Relaxed structures from a DFT study of a free-standing 4.04 nm thick (100) film of Ir (Fm-3m); 21 atomic layers

They can include metastable forms, forms that only their symmetry keeps from distorting, and reference structures, such as a clean host or a free molecule. Many lattices were held, and may come from another functional.

A film (21 Ir atoms), relaxed in PBEsol:
21
Lattice="2.724 0 0 0 2.724 0 0 0 53.5" pbc="T T F"
Ir 0 0 7.736
Ir 1.362 1.362 9.54
Ir 0 0 11.466
Ir 1.362 1.362 13.382
Ir 0 0 15.286
Ir 1.362 1.362 17.192
Ir 0 0 19.106
Ir 1.362 1.362 21.016
Ir 0 0 22.927
Ir 1.362 1.362 24.837
Ir 0 0 26.75
Ir 1.362 1.362 28.663
Ir 0 0 30.573
Ir 1.362 1.362 32.484
Ir 0 0 34.394
Ir 1.362 1.362 36.308
Ir 0 0 38.214
Ir 1.362 1.362 40.118
Ir 0 0 42.034
Ir 1.362 1.362 43.96
Ir 0 0 45.764

A film (21 Ir atoms), relaxed in r2SCAN:
21
Lattice="2.724 0 0 0 2.724 0 0 0 53.5" pbc="T T F"
Ir 0 0 7.588
Ir 1.362 1.362 9.405
Ir 0 0 11.351
Ir 1.362 1.362 13.28
Ir 0 0 15.203
Ir 1.362 1.362 17.126
Ir 0 0 19.053
Ir 1.362 1.362 20.977
Ir 0 0 22.901
Ir 1.362 1.362 24.825
Ir 0 0 26.75
Ir 1.362 1.362 28.675
Ir 0 0 30.599
Ir 1.362 1.362 32.523
Ir 0 0 34.447
Ir 1.362 1.362 36.374
Ir 0 0 38.297
Ir 1.362 1.362 40.22
Ir 0 0 42.149
Ir 1.362 1.362 44.095
Ir 0 0 45.912
